Relaxed structures from a DFT study of the N vacancy at the threading screw (c-type) dislocation in GaN (P63mc)

They can include metastable forms and reference structures, such as a clean host or a free molecule. Learned potentials proposed many of the starting structures, and made any amorphous part.

The defect in the dipole's cell (Ga336N335, charge +3, net moment 2 μB), relaxed in r2SCAN:
671
Lattice="17.5781 -19.2567 2.5678 20.6375 19.2567 -2.5087 0 0 10.3674" pbc="T T T"
N 15.387 13.29 -1.397
N 16.968 10.534 -1.344
N 23.314 10.56 -1.303
N 24.895 13.326 -1.289
N 20.14 10.551 -1.246
N 18.548 13.312 -1.189
N 21.723 13.321 -1.159
N 23.294 16.09 -0.984
Ga 13.752 8.696 -0.925
Ga 26.519 8.729 -0.88
N 20.121 16.079 -0.939
Ga 15.35 11.436 -0.805
Ga 15.35 5.953 -0.666
Ga 24.918 5.986 -0.67
Ga 16.945 8.699 -0.69
Ga 23.328 8.725 -0.666
Ga 24.924 11.473 -0.73
Ga 20.137 8.714 -0.602
Ga 18.54 11.453 -0.621
Ga 21.733 11.465 -0.597
Ga 16.944 14.195 -0.57
Ga 18.543 5.962 -0.516
Ga 21.732 5.975 -0.516
Ga 20.134 14.204 -0.455
Ga 23.323 14.216 -0.505
Ga 16.958 3.214 -0.337
Ga 20.142 3.223 -0.288
Ga 23.32 3.239 -0.348
N 4.251 3.24 -0.242
Ga 18.537 16.942 -0.225
Ga 21.713 16.959 -0.215
Ga 12.196 0.483 0.018
Ga 15.382 0.47 -0.02
Ga 18.563 0.469 -0.01
Ga 21.731 0.479 -0.002
Ga 24.87 0.503 -0.027
N 7.493 3.229 0.069
N 32.803 3.191 0.057
N 9.241 0.419 0.217
Ga 2.635 2.288 0.242
Ga 23.366 -2.271 0.361
Ga 5.822 2.289 0.369
Ga 34.468 2.261 0.42
Ga 13.819 -2.283 0.464
N 9.054 5.952 0.502
N 31.228 5.958 0.5
Ga 26.529 -2.252 0.608
Ga 31.246 2.246 0.734
N 29.587 3.198 0.711
N 10.62 8.711 0.687
N 29.657 8.727 0.745
Ga 24.962 -5.027 0.765
N 8.941 -3.148 0.776
N 10.735 3.217 0.827
N 7.427 -5.928 0.919
Ga 12.24 -5.029 0.896
Ga 10.63 -2.268 0.932
Ga 9.043 2.397 0.886
Ga 7.393 5.039 0.876
Ga 32.873 5.027 0.871
N 12.222 5.95 0.967
N 28.067 5.963 0.952
N 13.791 8.707 1.03
Ga 10.649 -7.773 1.141
N 31.41 -3.209 1.135
Ga 8.985 7.785 1.144
N 26.486 8.729 1.074
N 15.38 11.462 1.147
Ga 28.119 -5.067 1.177
N 24.898 11.494 1.225
N 5.814 -3.167 1.322
Ga 29.707 5.027 1.346
N 15.372 5.925 1.29
N 24.9 5.959 1.284
N 16.961 8.696 1.264
N 23.312 8.722 1.287
N 18.55 11.467 1.332
Ga 29.735 -7.808 1.433
Ga 9.06 -4.995 1.36
N 13.798 3.139 1.433
N 26.49 3.192 1.361
Ga 10.585 5.038 1.395
N 18.55 5.937 1.438
N 21.728 5.948 1.438
N 20.137 8.708 1.352
N 21.723 11.48 1.356
N 16.971 14.227 1.382
N 23.307 14.251 1.449
Ga 7.476 -7.774 1.5
N 34.525 -3.174 1.53
Ga 29.704 -2.505 1.466
Ga 12.164 7.793 1.53
N 20.135 14.236 1.498
N 16.97 3.167 1.619
N 23.326 3.185 1.606
Ga 28.114 7.808 1.557
Ga 13.752 10.541 1.638
Ga 31.337 -5.095 1.677
N 7.167 -0.379 1.681
N 28.142 0.371 1.722
N 20.149 3.18 1.667
Ga 26.521 10.565 1.719
N 18.543 16.991 1.729
N 21.713 17 1.739
Ga 5.875 -5.037 1.787
N 4.172 -0.394 1.82
Ga 26.521 5.067 1.831
Ga 15.347 7.786 1.832
Ga 15.358 13.271 1.836
Ga 7.394 -2.263 1.897
N 1.037 -0.414 1.864
N 32.933 -0.392 1.901
N 36.103 -0.424 1.935
N 15.403 0.395 1.934
N 18.579 0.418 1.945
N 24.941 0.413 1.926
Ga 28.098 2.264 1.89
Ga 13.755 5.033 1.862
Ga 24.926 7.815 1.852
Ga 16.947 10.532 1.886
Ga 23.331 10.558 1.927
Ga 24.926 13.313 1.939
N 12.232 0.291 1.965
N 21.76 0.424 1.953
Ga 18.543 7.793 1.99
Ga 21.736 7.805 1.998
Ga 20.139 10.544 1.985
Ga 18.544 13.281 2.042
Ga 12.23 2.228 2.053
Ga 16.95 5.043 2.088
Ga 23.332 5.062 2.082
Ga 21.734 13.297 2.071
Ga 4.25 -2.285 2.196
N 20.2 -2.328 2.243
Ga 32.933 -2.314 2.177
N 2.626 2.349 2.198
Ga 20.142 5.052 2.154
Ga 23.323 16.051 2.244
N 15.395 -16.036 2.329
N 18.611 -16.025 2.262
N 17.009 -2.337 2.262
N 23.398 -2.326 2.318
Ga 8.803 0.348 2.314
Ga 15.383 2.289 2.307
Ga 24.927 2.316 2.27
N 5.809 2.372 2.319
Ga 20.134 16.034 2.29
N 13.829 -2.363 2.415
Ga 18.561 2.3 2.384
Ga 21.743 2.308 2.382
N 34.457 2.333 2.384
N 17.002 -13.293 2.511
N 20.214 -13.286 2.513
N 18.609 -5.073 2.47
N 21.807 -5.066 2.516
N 18.609 -10.551 2.603
N 17.008 -7.816 2.622
N 20.211 -7.81 2.605
N 15.414 -5.082 2.571
N 26.612 -2.326 2.568
Ga 2.613 0.461 2.601
Ga 5.721 0.469 2.601
N 13.79 -13.298 2.672
N 23.429 -13.289 2.69
N 15.402 -10.556 2.686
N 21.817 -10.547 2.677
N 23.413 -7.801 2.742
N 25.005 -5.048 2.719
Ga 13.843 -0.464 2.735
Ga 17 -0.455 2.684
Ga 20.17 -0.448 2.685
Ga 23.347 -0.436 2.706
Ga 26.569 -0.396 2.69
Ga 34.584 0.439 2.724
Ga 37.691 0.452 2.684
N 31.263 2.381 2.704
Ga 17.023 -16.975 2.818
N 13.81 -7.819 2.79
N 12.229 -5.094 2.847
N 8.966 2.264 2.85
N 7.426 5.058 2.83
N 32.851 5.089 2.828
N 12.199 -10.543 2.917
N 25.019 -10.546 2.909
N 10.68 -2.424 2.888
Ga 31.753 0.627 2.942
N 26.605 -7.782 3.023
Ga 15.441 -3.213 3.05
Ga 18.608 -3.205 2.961
Ga 21.787 -3.195 2.995
Ga 4.206 3.214 2.985
Ga 15.423 -14.225 3.141
Ga 18.612 -14.219 3.067
N 10.609 -7.776 3.097
N 28.203 -5.012 3.131
Ga 10.717 -0.542 3.089
N 9.033 7.77 3.101
Ga 21.795 -14.217 3.151
Ga 17.018 -11.47 3.24
Ga 20.203 -11.464 3.238
Ga 18.612 -8.713 3.249
Ga 17.024 -5.963 3.191
Ga 20.202 -5.955 3.168
Ga 24.972 -3.167 3.165
Ga 15.43 -8.72 3.338
Ga 21.795 -8.708 3.313
Ga 23.382 -5.945 3.294
N 9.008 -4.998 3.32
Ga 12.306 -3.248 3.348
N 29.879 -2.287 3.348
Ga 7.376 3.182 3.279
Ga 32.916 3.243 3.266
N 29.642 5.024 3.307
Ga 13.83 -11.467 3.396
Ga 23.385 -11.464 3.398
N 29.782 -7.78 3.389
Ga 13.853 -5.978 3.372
N 10.629 4.978 3.354
Ga 24.973 -8.706 3.526
N 7.433 -7.758 3.457
N 12.205 7.759 3.487
N 28.07 7.794 3.513
Ga 12.24 -8.706 3.57
Ga 26.548 -5.937 3.59
N 31.387 -5.035 3.626
N 13.788 10.536 3.593
Ga 10.651 -11.464 3.695
Ga 10.656 -5.94 3.72
N 5.843 -4.985 3.745
Ga 28.136 -3.165 3.659
Ga 8.979 5.932 3.726
Ga 31.29 5.957 3.729
N 26.487 10.564 3.675
N 27.959 2.274 3.841
N 13.796 4.991 3.818
N 26.463 5.049 3.787
N 15.376 7.769 3.786
N 24.895 7.805 3.806
N 16.962 10.543 3.839
N 15.37 13.315 3.786
Ga 9.063 -8.695 3.905
Ga 28.147 -8.709 3.857
N 7.43 -2.182 3.856
Ga 29.618 3.228 3.943
N 18.551 7.783 3.943
Ga 10.572 8.701 3.914
N 20.136 10.554 3.938
N 23.311 10.563 3.881
N 24.895 13.328 3.895
Ga 29.732 -5.959 4.022
Ga 9.076 -3.182 3.975
N 12.24 2.181 3.998
Ga 10.568 3.151 3.999
N 16.967 5.014 4.042
N 23.306 5.038 4.035
N 21.725 7.795 3.951
Ga 29.702 8.724 3.973
N 18.541 13.318 3.996
N 21.719 13.325 4.025
Ga 7.475 -5.937 4.148
N 32.981 -2.269 4.123
N 20.139 5.027 4.107
N 4.255 -2.236 4.152
N 24.875 2.28 4.225
Ga 12.159 5.94 4.194
Ga 28.102 5.981 4.179
N 20.112 16.085 4.245
N 23.292 16.092 4.2
Ga 29.794 -0.638 4.297
N 15.383 2.248 4.26
N 18.557 2.264 4.338
N 21.726 2.273 4.336
Ga 13.751 8.701 4.258
Ga 26.518 8.73 4.302
Ga 31.354 -3.256 4.371
Ga 15.343 11.454 4.374
Ga 5.891 -3.189 4.545
N 5.87 0.522 4.539
Ga 15.348 5.954 4.517
Ga 24.913 5.994 4.513
Ga 16.941 8.705 4.493
Ga 23.326 8.729 4.518
Ga 24.923 11.474 4.454
N 16.974 -0.491 4.639
N 20.156 -0.484 4.639
N 2.655 0.499 4.553
N 37.683 0.49 4.637
Ga 26.479 3.273 4.585
Ga 20.134 8.717 4.582
Ga 18.536 11.457 4.563
Ga 21.73 11.468 4.587
Ga 16.934 14.203 4.614
N 13.775 -0.507 4.694
N 23.316 -0.482 4.66
N 26.427 -0.468 4.67
N 34.51 0.475 4.678
Ga 13.752 3.208 4.651
Ga 18.541 5.965 4.667
Ga 21.729 5.978 4.668
Ga 20.129 14.209 4.728
Ga 23.321 14.217 4.679
N 17.014 -16.921 4.775
Ga 34.531 -3.247 4.757
N 31.36 0.372 4.762
Ga 16.955 3.215 4.846
Ga 23.315 3.243 4.833
N 18.596 -3.228 4.916
Ga 7.512 -0.44 4.911
Ga 27.983 0.569 4.899
N 4.258 3.235 4.942
Ga 20.14 3.225 4.895
N 18.608 -14.176 5.021
N 15.39 -3.233 5.006
N 21.802 -3.224 4.951
Ga 18.523 16.951 4.959
Ga 21.707 16.961 4.969
N 15.408 -14.182 5.097
N 21.806 -14.168 5.104
N 17.003 -5.968 5.145
N 20.21 -5.966 5.122
N 25.02 -3.212 5.126
Ga 1.071 -0.466 5.096
Ga 4.263 -0.458 5.05
N 10.497 -0.429 5.077
Ga 24.878 0.51 5.145
N 17.007 -11.444 5.193
N 20.211 -11.439 5.191
N 18.609 -8.705 5.202
N 23.42 -5.961 5.25
Ga 32.972 -0.554 5.174
Ga 36.117 -0.484 5.176
Ga 12.213 0.476 5.179
Ga 15.388 0.47 5.159
Ga 18.565 0.47 5.173
Ga 21.733 0.481 5.179
N 32.83 3.222 5.224
N 15.404 -8.706 5.292
N 21.816 -8.704 5.266
N 13.795 -5.968 5.329
N 12.176 -3.218 5.31
N 7.501 3.225 5.253
N 13.805 -11.442 5.35
N 23.415 -11.448 5.352
Ga 2.641 2.287 5.427
Ga 18.614 -16.047 5.49
N 12.198 -8.704 5.527
N 25.019 -8.712 5.482
N 26.623 -5.945 5.545
Ga 17.006 -2.285 5.491
Ga 20.188 -2.28 5.471
Ga 23.372 -2.265 5.544
N 9.306 0.322 5.461
Ga 5.832 2.282 5.549
Ga 15.442 -16.052 5.556
N 28.277 -3.141 5.619
Ga 13.83 -2.285 5.647
Ga 34.483 2.267 5.608
Ga 17.021 -13.298 5.74
Ga 20.199 -13.293 5.742
N 10.607 -11.465 5.652
N 10.59 -5.939 5.68
Ga 18.607 -5.036 5.7
Ga 21.791 -5.031 5.745
N 9.052 5.951 5.685
N 31.234 5.962 5.687
Ga 18.61 -10.543 5.834
N 28.198 -8.722 5.814
Ga 20.203 -7.788 5.836
Ga 15.425 -5.04 5.801
Ga 26.555 -2.233 5.764
Ga 13.846 -13.288 5.897
Ga 23.379 -13.299 5.918
Ga 15.429 -10.543 5.916
Ga 21.794 -10.542 5.907
N 9.019 -8.701 5.861
Ga 17.019 -7.791 5.853
Ga 24.97 -5.018 5.947
N 29.59 3.207 5.887
N 10.619 8.705 5.87
N 29.657 8.729 5.929
Ga 13.834 -7.793 6.021
Ga 23.387 -7.786 5.971
N 29.788 -5.946 5.975
N 8.955 -3.152 5.957
Ga 31.288 2.345 5.951
N 10.732 3.216 5.998
Ga 24.978 -10.55 6.136
Ga 12.24 -10.542 6.145
N 7.429 -5.927 6.104
Ga 12.247 -5.035 6.079
Ga 10.651 -2.272 6.086
Ga 9.051 2.395 6.059
Ga 7.395 5.035 6.06
Ga 32.888 5.046 6.069
N 28.066 5.964 6.133
Ga 26.565 -7.783 6.248
N 12.221 5.947 6.15
N 13.792 8.7 6.213
Ga 10.65 -7.773 6.324
Ga 28.146 -4.998 6.337
N 31.339 -3.135 6.322
Ga 8.983 7.782 6.327
N 26.486 8.731 6.258
N 15.389 11.443 6.328
N 16.964 8.69 6.447
N 24.899 11.496 6.409
Ga 9.065 -4.995 6.543
N 5.815 -3.166 6.504
N 26.495 3.174 6.544
Ga 29.708 5.044 6.533
N 15.374 5.924 6.473
N 24.904 5.954 6.468
N 20.138 8.707 6.535
N 23.314 8.721 6.471
N 18.552 11.466 6.516
N 21.725 11.48 6.54
Ga 29.735 -7.793 6.617
N 13.8 3.145 6.611
Ga 10.583 5.037 6.572
N 18.552 5.934 6.621
N 21.73 5.947 6.622
N 16.973 14.227 6.568
N 23.308 14.252 6.633
Ga 7.476 -7.773 6.684
N 34.508 -3.165 6.714
Ga 12.164 7.79 6.712
Ga 28.113 7.81 6.741
N 20.136 14.237 6.681
Ga 31.316 -5.037 6.844
Ga 29.697 -2.212 6.755
N 16.971 3.167 6.802
N 23.331 3.181 6.79
Ga 13.756 10.532 6.819
N 7.176 -0.379 6.872
N 28.198 0.377 6.903
N 20.151 3.178 6.851
Ga 26.522 10.567 6.903
N 18.544 16.991 6.912
N 21.712 17.001 6.923
Ga 5.875 -5.037 6.971
N 1.028 -0.412 7.05
N 4.17 -0.395 6.999
Ga 13.757 5.036 7.045
Ga 26.524 5.064 7.015
Ga 15.349 7.784 7.015
Ga 24.928 7.813 7.036
Ga 15.373 13.245 7.013
Ga 7.4 -2.275 7.077
N 32.877 -0.379 7.121
N 36.069 -0.413 7.13
N 12.242 0.319 7.142
N 15.404 0.4 7.116
N 18.581 0.418 7.129
N 21.766 0.423 7.137
N 24.962 0.41 7.111
Ga 28.114 2.309 7.065
Ga 16.953 10.523 7.069
Ga 23.333 10.558 7.111
Ga 24.928 13.316 7.123
Ga 12.227 2.252 7.23
Ga 18.546 7.79 7.174
Ga 21.737 7.804 7.182
Ga 20.141 10.544 7.169
Ga 18.547 13.281 7.224
N 29.443 -0.277 7.309
Ga 16.952 5.043 7.272
Ga 20.144 5.05 7.338
Ga 23.333 5.059 7.266
Ga 21.735 13.297 7.254
N 18.618 -16.024 7.446
Ga 4.248 -2.286 7.381
N 17.008 -2.335 7.446
N 20.202 -2.328 7.427
Ga 32.905 -2.307 7.363
N 2.627 2.348 7.382
Ga 23.322 16.052 7.427
N 15.405 -16.031 7.512
N 23.407 -2.328 7.503
Ga 8.783 0.36 7.491
Ga 15.383 2.293 7.49
Ga 24.926 2.311 7.461
N 5.815 2.371 7.498
Ga 20.134 16.035 7.472
N 13.826 -2.351 7.601
Ga 18.562 2.3 7.568
Ga 21.744 2.307 7.567
N 34.451 2.337 7.564
N 17.005 -13.29 7.695
N 20.217 -13.287 7.697
N 18.608 -5.072 7.654
N 21.807 -5.066 7.7
N 26.645 -2.352 7.742
N 18.609 -10.55 7.787
N 17.008 -7.813 7.806
N 20.211 -7.809 7.789
N 15.411 -5.077 7.754
Ga 2.607 0.46 7.784
Ga 5.71 0.47 7.786
N 13.798 -13.289 7.854
N 23.429 -13.293 7.875
N 15.404 -10.551 7.87
N 21.817 -10.549 7.861
N 23.412 -7.803 7.925
N 25.005 -5.055 7.902
Ga 13.853 -0.454 7.923
Ga 17.001 -0.453 7.868
Ga 20.172 -0.448 7.869
Ga 23.351 -0.438 7.889
Ga 26.536 -0.435 7.895
Ga 34.504 0.445 7.913
Ga 31.366 0.533 7.932
Ga 37.669 0.453 7.868
N 31.253 2.398 7.908
Ga 17.031 -16.973 8.004
N 13.807 -7.811 7.974
N 12.22 -5.076 8.033
N 8.982 2.228 8.03
N 7.435 5.04 8.013
N 32.851 5.069 8.023
N 25.016 -10.552 8.091
N 12.2 -10.539 8.101
Ga 18.608 -3.203 8.145
N 10.665 -2.362 8.056
N 26.6 -7.801 8.203
Ga 15.439 -3.209 8.235
Ga 21.79 -3.195 8.178
Ga 4.208 3.212 8.169
Ga 15.429 -14.221 8.327
Ga 18.614 -14.219 8.252
Ga 21.797 -14.22 8.335
N 10.607 -7.769 8.281
N 28.195 -5.066 8.301
Ga 24.982 -3.176 8.343
Ga 10.808 -0.499 8.261
N 9.032 7.764 8.285
Ga 17.019 -11.467 8.424
Ga 20.203 -11.465 8.422
Ga 18.611 -8.712 8.433
Ga 17.022 -5.96 8.375
Ga 20.201 -5.955 8.351
Ga 15.429 -8.715 8.522
Ga 21.793 -8.709 8.496
Ga 23.379 -5.947 8.477
N 9.01 -4.979 8.505
Ga 12.294 -3.228 8.524
Ga 7.379 3.167 8.472
Ga 32.901 3.204 8.466
N 10.63 4.974 8.535
N 29.634 5.022 8.491
Ga 13.833 -11.46 8.581
Ga 23.384 -11.468 8.581
N 7.434 -7.752 8.641
N 29.783 -7.798 8.574
Ga 13.847 -5.968 8.557
Ga 24.968 -8.714 8.708
N 29.903 -2.481 8.705
N 12.205 7.756 8.67
N 28.069 7.792 8.697
Ga 12.238 -8.701 8.755
Ga 26.543 -5.961 8.763
N 31.411 -5.089 8.796
N 13.791 10.529 8.776
Ga 10.652 -11.458 8.88
Ga 10.652 -5.933 8.906
N 5.845 -4.977 8.929
Ga 28.144 -3.254 8.855
Ga 8.981 5.927 8.912
Ga 31.291 5.95 8.911
N 26.487 10.562 8.858
Ga 28.145 -8.717 9.04
N 7.426 -2.159 9.037
N 27.984 2.222 9.027
N 13.799 4.991 9.002
N 26.471 5.03 8.969
N 15.378 7.767 8.97
N 24.898 7.797 8.99
Ga 9.063 -8.692 9.089
Ga 29.632 3.222 9.135
N 18.554 7.779 9.127
N 21.727 7.792 9.134
Ga 10.571 8.696 9.098
Ga 29.742 -5.978 9.197
Ga 9.066 -3.162 9.169
N 12.252 2.189 9.178
Ga 10.606 3.167 9.221
N 16.968 5.012 9.226
N 23.31 5.032 9.219
Ga 29.702 8.721 9.157
Ga 7.476 -5.93 9.331
N 32.979 -2.271 9.309
N 4.253 -2.233 9.336
Ga 29.7 -0.717 9.336
N 20.142 5.024 9.291
N 15.386 2.248 9.443
N 24.883 2.269 9.413
Ga 12.162 5.941 9.379
Ga 28.103 5.979 9.366
N 18.559 2.263 9.521
N 21.73 2.27 9.52
Ga 31.405 -3.334 9.563
Ga 5.891 -3.179 9.731
N 2.643 0.5 9.736
N 5.84 0.537 9.716
N 16.969 -0.491 9.823
N 20.155 -0.486 9.822
N 23.315 -0.488 9.841
N 26.419 -0.514 9.842
N 37.668 0.489 9.82
Ga 13.76 3.209 9.839
Ga 26.494 3.257 9.778
Ga 34.532 -3.241 9.939
N 13.76 -0.501 9.878
N 31.226 0.361 9.924
N 34.473 0.473 9.864
N 17.011 -16.92 9.959
N 18.592 -3.229 10.1
N 21.798 -3.227 10.134
Ga 7.477 -0.405 10.115
N 18.608 -14.177 10.205
N 15.383 -3.23 10.19
Ga 4.251 -0.454 10.237
N 10.425 -0.351 10.218
Ga 27.912 0.571 10.213
N 15.407 -14.184 10.281
N 21.808 -14.172 10.288
N 16.999 -5.968 10.329
N 20.207 -5.967 10.305
N 25.012 -3.225 10.305
Ga 1.06 -0.465 10.277
Ga 32.883 -0.516 10.289
Ga 36.092 -0.483 10.344
N 17.006 -11.445 10.377
N 20.21 -11.441 10.374
N 18.607 -8.706 10.386
N 23.414 -5.967 10.433
N 23.415 -11.457 10.535
N 13.804 -11.446 10.535
N 15.401 -8.706 10.475
N 21.814 -8.708 10.45
N 13.789 -5.962 10.512
N 12.153 -3.201 10.486
Ga 15.433 -16.056 10.738
Ga 18.612 -16.049 10.674
N 12.196 -8.705 10.711
N 25.012 -8.722 10.665
N 26.607 -5.969 10.725
Ga 17.001 -2.285 10.675
Ga 20.185 -2.281 10.655
N 10.607 -11.469 10.836
N 28.214 -3.216 10.825
Ga 17.02 -13.299 10.924
Ga 20.2 -13.295 10.926
N 10.586 -5.937 10.864
Ga 18.605 -5.037 10.884
Ga 21.788 -5.033 10.93
Ga 18.609 -10.544 11.018
N 9.018 -8.702 11.045
N 28.195 -8.728 10.998
Ga 17.017 -7.791 11.036
Ga 20.201 -7.79 11.02
Ga 15.422 -5.039 10.985
Ga 13.842 -13.296 11.083
Ga 23.383 -13.308 11.101
Ga 15.426 -10.544 11.1
Ga 21.795 -10.546 11.091
Ga 13.831 -7.792 11.204
Ga 23.384 -7.79 11.155
N 29.787 -5.959 11.159
Ga 24.976 -10.557 11.321
Ga 12.239 -10.544 11.329
Ga 26.556 -7.799 11.434
